Relaxed structures from a DFT study of CH2NH adsorbed on Si-terminated C54-TiSi2(111)

They can include metastable forms and reference structures, such as a clean host or a free molecule. Learned potentials proposed many of the starting structures, and made any amorphous part.

A slab (CH3NSi48Ti24), relaxed in rev-vdW-DF2 with the first 30 atoms held:
77
Lattice="11.8869 0 0 -3.2621 11.4608 0 0 0 22.5" pbc="T T F"
Si 0.07 2.651 6
Si 6.014 2.651 6
Si 2.945 6.471 6
Si 8.889 6.471 6
Si -0.123 10.292 6
Si 5.82 10.292 6
Si 3.042 1.896 6.934
Si 8.986 1.896 6.934
Si -0.026 5.716 6.934
Si 5.917 5.716 6.934
Si 2.849 9.536 6.934
Si 8.792 9.536 6.934
Ti 5.072 0.384 7.256
Ti 11.016 0.384 7.256
Ti 2.004 4.204 7.256
Ti 7.947 4.204 7.256
Ti -1.065 8.024 7.256
Ti 4.879 8.024 7.256
Ti -0.968 3.448 8.19
Ti 4.975 3.448 8.19
Ti 1.907 7.269 8.19
Ti 7.85 7.269 8.19
Ti -1.162 11.089 8.19
Ti 4.782 11.089 8.19
Si 1.062 1.936 8.512
Si 7.005 1.936 8.512
Si 3.937 5.757 8.512
Si 9.88 5.757 8.512
Si 0.868 9.577 8.512
Si 6.812 9.577 8.512
Si 3.986 1.204 9.448
Si 6.866 5.047 9.448
Si 9.955 1.21 9.462
Si 0.926 5.026 9.458
Si -2.141 8.844 9.457
Si 3.797 8.851 9.454
Si 8.832 3.44 9.739
Si 2.93 3.457 9.722
Si -0.148 7.272 9.725
Si 5.792 7.284 9.724
Si 2.71 11.094 9.711
Si 8.682 11.093 9.74
Si -0.003 2.704 10.509
Si 2.812 6.527 10.538
Si 8.766 6.491 10.53
Si 5.713 10.328 10.541
Si 5.903 2.747 10.581
Si -0.262 10.338 10.553
Ti 7.923 1.169 11.077
Ti -1.069 4.984 11.147
Ti 4.846 5.03 11.089
Ti 1.789 8.822 11.118
Ti 7.748 8.811 11.131
Ti 2.014 1.197 11.158
Ti 4.923 0.4 11.896
Ti 10.88 0.448 11.897
Ti 1.895 4.263 11.887
Ti -1.19 8.091 11.886
Ti 4.734 8.082 11.891
Ti 7.804 4.268 11.969
Si 6.673 6.566 12.245
Si 3.632 10.36 12.206
Si 3.947 2.789 12.259
Si 0.749 6.561 12.258
Si -2.319 10.389 12.261
Si 9.669 2.7 12.372
Si 6.274 2.262 12.925
Si 0.144 2.662 12.866
Si 3.088 6.426 12.896
Si 8.998 6.517 12.879
Si 0.019 10.235 12.923
Si 5.96 10.255 12.906
N 7.194 3.446 13.906
C 8.633 3.241 14.094
H 8.842 2.284 14.604
H 6.74 4.071 14.577
H 9.08 4.069 14.657

A slab (CH3NSi48Ti24), relaxed in rev-vdW-DF2 with the first 30 atoms held:
77
Lattice="11.8869 0 0 -3.2621 11.4608 0 0 0 22.5" pbc="T T F"
Si 0.07 2.651 6
Si 6.014 2.651 6
Si 2.945 6.471 6
Si 8.889 6.471 6
Si -0.123 10.292 6
Si 5.82 10.292 6
Si 3.042 1.896 6.934
Si 8.986 1.896 6.934
Si -0.026 5.716 6.934
Si 5.917 5.716 6.934
Si 2.849 9.536 6.934
Si 8.792 9.536 6.934
Ti 5.072 0.384 7.256
Ti 11.016 0.384 7.256
Ti 2.004 4.204 7.256
Ti 7.947 4.204 7.256
Ti -1.065 8.024 7.256
Ti 4.879 8.024 7.256
Ti -0.968 3.448 8.19
Ti 4.975 3.448 8.19
Ti 1.907 7.269 8.19
Ti 7.85 7.269 8.19
Ti -1.162 11.089 8.19
Ti 4.782 11.089 8.19
Si 1.062 1.936 8.512
Si 7.005 1.936 8.512
Si 3.937 5.757 8.512
Si 9.88 5.757 8.512
Si 0.868 9.577 8.512
Si 6.812 9.577 8.512
Si -2.124 8.854 9.446
Si 3.803 8.872 9.446
Si 4.001 1.207 9.461
Si 9.93 1.197 9.45
Si 0.927 5.026 9.459
Si 6.872 5.034 9.467
Si 2.915 3.442 9.727
Si 8.863 3.453 9.727
Si -0.133 7.278 9.735
Si 5.774 7.282 9.745
Si 2.732 11.099 9.724
Si 8.663 11.091 9.739
Si -0.061 2.678 10.537
Si 5.893 2.713 10.534
Si 2.845 6.539 10.52
Si 8.817 6.518 10.502
Si -0.227 10.337 10.537
Si 5.686 10.334 10.636
Ti 1.996 1.174 11.131
Ti 7.914 1.194 11.06
Ti -1.074 4.985 11.124
Ti 4.866 5.004 11.122
Ti 1.826 8.834 11.15
Ti 7.776 8.803 11.091
Ti 4.99 0.42 11.905
Ti 10.825 0.405 11.919
Ti 1.846 4.236 11.894
Ti 7.807 4.283 11.904
Ti -1.2 8.108 11.877
Ti 4.694 8.056 11.951
Si 3.831 2.729 12.234
Si 9.734 2.722 12.236
Si 0.695 6.554 12.268
Si -2.344 10.39 12.28
Si 3.835 10.419 12.318
Si 6.668 6.578 12.418
Si 0.178 2.572 12.898
Si 6.174 2.599 12.891
Si 2.988 6.384 12.872
Si 9.037 6.435 12.852
Si -0.002 10.278 12.893
Si 6.186 10.043 13.129
N 5.836 7.405 13.81
H 5.357 6.782 14.466
C 6.372 8.622 14.453
H 7.42 8.501 14.785
H 5.753 8.871 15.332

A slab (CH3NSi48Ti24), relaxed in rev-vdW-DF2 with the first 30 atoms held:
77
Lattice="11.8869 0 0 -3.2621 11.4608 0 0 0 22.5" pbc="T T F"
Si 0.07 2.651 6
Si 6.014 2.651 6
Si 2.945 6.471 6
Si 8.889 6.471 6
Si -0.123 10.292 6
Si 5.82 10.292 6
Si 3.042 1.896 6.934
Si 8.986 1.896 6.934
Si -0.026 5.716 6.934
Si 5.917 5.716 6.934
Si 2.849 9.536 6.934
Si 8.792 9.536 6.934
Ti 5.072 0.384 7.256
Ti 11.016 0.384 7.256
Ti 2.004 4.204 7.256
Ti 7.947 4.204 7.256
Ti -1.065 8.024 7.256
Ti 4.879 8.024 7.256
Ti -0.968 3.448 8.19
Ti 4.975 3.448 8.19
Ti 1.907 7.269 8.19
Ti 7.85 7.269 8.19
Ti -1.162 11.089 8.19
Ti 4.782 11.089 8.19
Si 1.062 1.936 8.512
Si 7.005 1.936 8.512
Si 3.937 5.757 8.512
Si 9.88 5.757 8.512
Si 0.868 9.577 8.512
Si 6.812 9.577 8.512
Si 6.907 5.025 9.433
Si -2.152 8.867 9.438
Si 3.994 1.208 9.454
Si 9.943 1.203 9.453
Si 0.945 5.024 9.456
Si 3.792 8.832 9.467
Si 8.872 3.445 9.724
Si 2.915 3.455 9.722
Si -0.171 7.277 9.698
Si 5.777 7.253 9.724
Si 2.73 11.094 9.729
Si 8.672 11.099 9.733
Si -0.053 2.698 10.529
Si 5.929 2.677 10.548
Si 8.775 6.53 10.539
Si 5.698 10.33 10.538
Si -0.263 10.359 10.53
Si 2.778 6.527 10.762
Ti 4.91 4.956 11.024
Ti 1.994 1.205 11.135
Ti 7.952 1.166 11.125
Ti -1.075 5 11.098
Ti 7.741 8.82 11.119
Ti 1.766 8.856 11.1
Ti -1.241 8.105 11.847
Ti 4.94 0.431 11.905
Ti 10.863 0.446 11.893
Ti 7.819 4.259 11.882
Ti 4.761 8.086 11.924
Ti 1.906 4.247 11.975
Si 3.894 2.741 12.177
Si 6.715 6.54 12.216
Si 9.758 2.748 12.257
Si 0.702 6.609 12.341
Si -2.333 10.404 12.269
Si 3.617 10.364 12.255
Si 0.194 2.602 12.882
Si 6.211 2.563 12.919
Si 9.065 6.395 12.894
Si 0.014 10.213 12.881
Si 5.958 10.25 12.899
Si 3.73 6.102 13
N 2.395 5.26 13.896
C 1.271 6.195 14.156
H 2.69 4.687 14.696
H 0.446 5.667 14.661
H 1.574 7.068 14.761
